Relaxed point defects in KNa2VO4 (I-42m)

Each is one defect in a periodic cell, named by the atoms that it adds and removes. Nearby atoms may have rearranged, and its site needn't be the most stable one. Unless it was free, the lattice is the bulk crystal's, which may come from another functional.

N in place of one O atom (K8NNa16O31V8, charge +1, atomic moments summing to 1.3 μB), relaxed in r2SCAN:
64
Lattice="5.7391 5.7391 -7.2459 5.7391 5.7391 7.2459 5.7391 -5.7391 -7.2459" pbc="T T T"
O 10.41 -1.061 -11.802
N 12.439 0.964 -11.836
V 11.336 -0.137 -10.731
O 10.44 0.994 -9.841
Na 8.519 0.021 -8.972
Na 11.462 2.911 -8.988
O 9.633 -1.839 -8.295
O 13.322 1.846 -8.265
O 15.336 3.859 -8.257
O 7.616 -3.86 -8.232
O 7.574 1.906 -8.189
O 9.589 3.907 -8.186
V 8.638 -2.836 -7.29
V 14.328 2.853 -7.28
V 8.576 2.91 -7.21
K 11.476 0.004 -7.137
O 7.641 -1.824 -6.309
O 13.328 3.859 -6.299
O 9.582 1.901 -6.239
O 7.568 3.927 -6.227
Na 5.722 -2.714 -5.591
Na 8.761 5.728 -5.589
Na 5.727 2.825 -5.475
Na 14.297 5.731 -5.477
Na 8.603 0.025 -5.422
Na 11.476 2.875 -5.433
O 4.723 -0.988 -4.605
O 10.477 -0.996 -4.625
O 6.742 1.012 -4.593
O 12.479 1.004 -4.618
O 10.487 4.726 -4.606
O 12.485 6.746 -4.592
K 8.678 -2.794 -3.619
V 5.737 0.003 -3.62
V 11.477 0.003 -3.635
K 14.301 2.829 -3.623
K 8.63 2.853 -3.62
V 11.476 5.741 -3.62
O 6.737 -1.018 -2.65
O 10.454 6.741 -2.652
O 4.737 1.001 -2.632
O 10.473 1 -2.647
O 6.727 4.703 -2.597
O 12.474 4.742 -2.629
Na 2.87 0.005 -1.839
Na 8.599 -0.006 -1.834
Na 11.483 2.872 -1.838
Na 11.471 8.601 -1.835
Na 5.753 2.784 -1.725
Na 8.646 5.724 -1.743
O 7.64 1.838 -0.945
O 9.643 3.852 -0.941
K 11.455 -0.021 -0.155
K 5.771 -0.005 -0.012
V 8.643 2.84 0.034
K 11.469 5.776 -0.011
O 3.912 1.907 0.935
O 9.594 7.593 0.949
O 9.661 1.831 1.016
O 7.636 3.847 1.005
Na 5.759 2.867 1.825
Na 8.61 5.74 1.812
K 8.588 2.895 3.626
O 6.735 4.737 4.598
